Relaxed point defects in MgZn2O3 (Cmc21)

Each is one defect in a periodic cell, named by the atoms that it adds and removes. Nearby atoms may have rearranged, and its site needn't be the most stable one. Unless it was free, the lattice is the bulk crystal's, which may come from another functional.

In in place of one Zn atom (InMg12O36Zn23, charge +1), relaxed in r2SCAN:
72
Lattice="-9.7325 0 0 -4.8663 8.4291 0 0 0 -10.3641" pbc="T T T"
Mg -4.839 4.724 -10.351
Mg -9.788 1.867 -10.349
Zn -3.196 1.891 -10.347
Zn -8.153 4.718 -10.348
Zn -12.989 7.438 -10.35
Mg -9.705 7.447 -10.349
O -9.719 1.889 -8.389
O -3.264 1.872 -8.376
O -11.339 4.682 -8.398
O -8.109 4.673 -8.375
O -4.87 4.702 -8.39
O -12.977 7.501 -8.376
O -9.725 7.525 -8.39
O -6.472 7.493 -8.388
O -6.473 1.871 -8.322
Zn -1.62 0.938 -7.775
Mg -9.735 3.754 -7.766
Zn -3.235 3.761 -7.776
Zn -11.341 6.553 -7.777
Zn -8.101 6.566 -7.775
Mg -4.864 6.568 -7.764
Zn -8.145 0.921 -7.706
Mg -4.84 0.93 -7.7
Zn -6.481 3.795 -7.707
O -1.609 0.938 -5.799
O -9.734 3.728 -5.805
O -3.248 3.753 -5.799
O -4.867 6.537 -5.806
O -11.339 6.555 -5.799
O -8.115 6.557 -5.799
O -8.114 0.94 -5.742
O -4.868 0.918 -5.745
O -6.474 3.741 -5.743
Mg -9.743 1.875 -5.176
Zn -3.225 1.883 -5.191
Zn -11.351 4.679 -5.184
Zn -8.126 4.687 -5.193
Mg -4.848 4.684 -5.176
Zn -12.973 7.464 -5.195
Mg -9.727 7.467 -5.173
Zn -6.487 7.489 -5.192
Zn -6.485 1.866 -5.138
O -9.739 1.899 -3.212
O -3.236 1.883 -3.208
O -11.341 4.682 -3.197
O -8.129 4.682 -3.206
O -4.849 4.711 -3.213
O -12.976 7.475 -3.208
O -9.722 7.491 -3.212
O -6.473 7.492 -3.207
O -6.473 1.87 -3.112
Zn -8.145 0.917 -2.671
Zn -6.483 3.794 -2.67
Mg -4.823 0.92 -2.647
Zn -1.62 0.936 -2.606
Mg -9.735 3.755 -2.587
Zn -3.236 3.755 -2.599
Zn -11.344 6.554 -2.598
Zn -8.096 6.557 -2.605
Mg -4.863 6.569 -2.597
O -4.804 0.88 -0.653
O -8.2 0.901 -0.637
O -1.627 0.93 -0.62
O -9.727 3.72 -0.614
O -6.473 3.839 -0.637
O -3.264 3.751 -0.605
O -11.339 6.572 -0.604
O -8.106 6.557 -0.619
O -4.869 6.553 -0.631
In -6.498 1.876 -0.035
Zn -11.354 4.682 -0.014
Zn -6.488 7.49 -0.004

In in place of one Zn atom (InMg12O36Zn23, charge -1), relaxed in r2SCAN:
72
Lattice="-9.7325 0 0 -4.8663 8.4291 0 0 0 -10.3641" pbc="T T T"
In -6.499 1.874 -10.355
Zn -3.22 1.884 -10.355
Zn -11.351 4.682 -10.358
Zn -6.487 7.489 -10.354
Mg -9.784 1.871 -10.341
Zn -8.135 4.7 -10.342
Mg -4.838 4.721 -10.339
Zn -12.981 7.456 -10.343
Mg -9.709 7.457 -10.341
O -9.729 1.902 -8.382
O -3.265 1.877 -8.369
O -11.337 4.687 -8.374
O -8.116 4.681 -8.36
O -4.868 4.72 -8.379
O -12.991 7.496 -8.36
O -9.726 7.53 -8.381
O -6.473 7.5 -8.369
O -6.464 1.869 -8.236
Zn -1.624 0.954 -7.769
Mg -9.731 3.76 -7.758
Zn -3.242 3.763 -7.772
Zn -11.348 6.57 -7.771
Zn -8.104 6.569 -7.768
Mg -4.87 6.575 -7.752
Zn -8.143 0.928 -7.709
Mg -4.83 0.93 -7.688
Zn -6.48 3.795 -7.705
O -1.607 0.937 -5.787
O -9.734 3.722 -5.802
O -3.251 3.751 -5.788
O -4.866 6.532 -5.798
O -11.335 6.554 -5.788
O -8.114 6.553 -5.787
O -8.129 0.933 -5.734
O -4.852 0.898 -5.737
O -6.464 3.747 -5.731
Mg -9.744 1.874 -5.17
Zn -6.483 1.858 -5.159
Zn -3.226 1.88 -5.171
Zn -11.351 4.675 -5.18
Zn -8.118 4.676 -5.181
Mg -4.847 4.685 -5.167
Zn -12.972 7.465 -5.177
Mg -9.724 7.458 -5.162
Zn -6.487 7.487 -5.182
O -9.747 1.907 -3.215
O -3.24 1.885 -3.193
O -11.337 4.68 -3.194
O -8.134 4.676 -3.199
O -4.848 4.721 -3.213
O -12.981 7.469 -3.197
O -9.719 7.486 -3.209
O -6.47 7.489 -3.197
O -6.467 1.862 -3.149
Zn -8.138 0.925 -2.655
Zn -6.479 3.776 -2.652
Mg -4.829 0.916 -2.639
Zn -1.619 0.937 -2.589
Mg -9.735 3.754 -2.576
Zn -3.239 3.763 -2.584
Zn -8.092 6.549 -2.583
Zn -11.344 6.555 -2.583
Mg -4.864 6.57 -2.576
O -8.229 0.893 -0.652
O -4.796 0.864 -0.667
O -1.624 0.934 -0.605
O -9.733 3.719 -0.61
O -3.26 3.759 -0.595
O -6.46 3.859 -0.647
O -4.866 6.548 -0.617
O -11.332 6.566 -0.594
O -8.111 6.556 -0.6

In in place of one Zn atom (InMg12O36Zn23, atomic moments summing to 0.6 μB), relaxed in r2SCAN:
72
Lattice="-9.7325 0 0 -4.8663 8.4291 0 0 0 -10.3641" pbc="T T T"
Zn -6.486 7.489 -10.361
Mg -9.785 1.868 -10.34
Zn -3.207 1.887 -10.338
Zn -8.145 4.709 -10.337
Mg -4.838 4.723 -10.34
Zn -12.982 7.447 -10.337
Mg -9.705 7.45 -10.341
O -9.723 1.894 -8.379
O -3.264 1.874 -8.361
O -11.339 4.683 -8.384
O -8.114 4.675 -8.359
O -4.87 4.708 -8.379
O -12.983 7.496 -8.359
O -9.726 7.527 -8.381
O -6.472 7.495 -8.377
O -6.469 1.868 -8.276
Zn -1.621 0.941 -7.768
Mg -9.735 3.756 -7.756
Zn -3.238 3.763 -7.769
Zn -11.343 6.557 -7.769
Zn -8.101 6.567 -7.769
Mg -4.867 6.569 -7.754
Zn -8.144 0.922 -7.7
Mg -4.835 0.929 -7.689
Zn -6.482 3.791 -7.701
O -1.607 0.938 -5.79
O -9.735 3.726 -5.797
O -3.249 3.754 -5.788
O -4.867 6.536 -5.798
O -11.337 6.554 -5.789
O -8.114 6.558 -5.79
O -8.122 0.938 -5.732
O -4.861 0.909 -5.737
O -6.469 3.747 -5.733
Mg -9.744 1.875 -5.166
Zn -3.225 1.882 -5.179
Zn -11.352 4.679 -5.17
Zn -8.123 4.684 -5.183
Mg -4.848 4.685 -5.166
Zn -12.973 7.466 -5.183
Mg -9.726 7.464 -5.163
Zn -6.486 7.49 -5.182
Zn -6.485 1.864 -5.144
O -9.743 1.904 -3.207
O -3.238 1.885 -3.198
O -11.34 4.681 -3.185
O -8.133 4.681 -3.2
O -4.849 4.716 -3.207
O -12.978 7.472 -3.2
O -9.721 7.491 -3.207
O -6.47 7.491 -3.197
O -6.472 1.867 -3.128
Zn -8.142 0.919 -2.658
Zn -6.483 3.787 -2.659
Mg -4.827 0.921 -2.639
Zn -1.62 0.939 -2.594
Mg -9.734 3.754 -2.576
Zn -3.239 3.757 -2.586
Zn -11.344 6.557 -2.586
Zn -8.095 6.555 -2.593
Mg -4.862 6.569 -2.583
O -4.797 0.871 -0.654
O -8.214 0.895 -0.639
O -1.625 0.933 -0.609
O -9.729 3.718 -0.607
O -3.262 3.753 -0.595
O -6.467 3.852 -0.639
O -11.335 6.569 -0.595
O -8.107 6.556 -0.608
O -4.865 6.551 -0.621
In -6.501 1.874 -0.008
Zn -11.352 4.681 -0.003

In in place of one Mg atom (InMg11O36Zn24, charge -1), relaxed in r2SCAN:
72
Lattice="-9.7325 0 0 -4.8663 8.4291 0 0 0 -10.3641" pbc="T T T"
Zn -11.377 4.696 -10.353
Mg -4.866 4.676 -10.359
Zn -12.969 7.451 -10.352
In -9.736 1.856 -10.325
Zn -6.456 1.881 -10.349
Zn -3.28 1.883 -10.349
Zn -8.088 4.695 -10.349
Zn -6.493 7.451 -10.347
O -6.473 1.873 -8.364
O -3.261 1.871 -8.365
O -11.338 4.684 -8.369
O -8.129 4.684 -8.365
O -4.867 4.71 -8.4
O -12.992 7.492 -8.368
O -9.732 7.522 -8.4
O -6.475 7.492 -8.363
O -9.734 1.912 -8.202
Mg -4.867 0.94 -7.762
Zn -6.486 3.758 -7.776
Zn -3.246 3.759 -7.779
Zn -11.349 6.571 -7.779
Zn -8.117 6.571 -7.776
Mg -4.866 6.56 -7.764
Zn -8.071 0.922 -7.719
Zn -1.663 0.922 -7.712
Mg -9.734 3.806 -7.696
O -4.868 0.908 -5.807
O -6.468 3.755 -5.795
O -3.265 3.756 -5.797
O -4.867 6.523 -5.809
O -11.332 6.564 -5.798
O -8.131 6.562 -5.795
O -8.109 0.928 -5.744
O -1.627 0.929 -5.738
O -9.734 3.748 -5.747
Mg -9.733 1.868 -5.201
Zn -6.473 1.879 -5.19
Zn -3.266 1.883 -5.19
Zn -11.378 4.693 -5.188
Zn -8.09 4.691 -5.186
Mg -4.866 4.677 -5.168
Zn -12.976 7.463 -5.193
Mg -9.731 7.489 -5.168
Zn -6.489 7.463 -5.19
O -9.732 1.895 -3.225
O -6.46 1.882 -3.212
O -3.273 1.883 -3.211
O -11.358 4.692 -3.21
O -8.106 4.692 -3.209
O -4.866 4.707 -3.21
O -12.992 7.469 -3.214
O -9.731 7.52 -3.209
O -6.472 7.469 -3.211
Zn -8.094 0.93 -2.665
Zn -1.637 0.931 -2.666
Mg -9.732 3.773 -2.658
Mg -4.866 0.946 -2.579
Zn -6.486 3.753 -2.592
Zn -3.245 3.756 -2.592
Zn -11.353 6.567 -2.588
Zn -8.11 6.567 -2.586
Mg -4.865 6.559 -2.58
O -8.025 0.883 -0.67
O -1.712 0.878 -0.671
O -9.73 3.823 -0.687
O -4.867 0.912 -0.619
O -6.471 3.752 -0.604
O -3.261 3.752 -0.604
O -4.866 6.527 -0.617
O -11.335 6.557 -0.607
O -8.125 6.556 -0.603
Mg -9.731 7.488 0
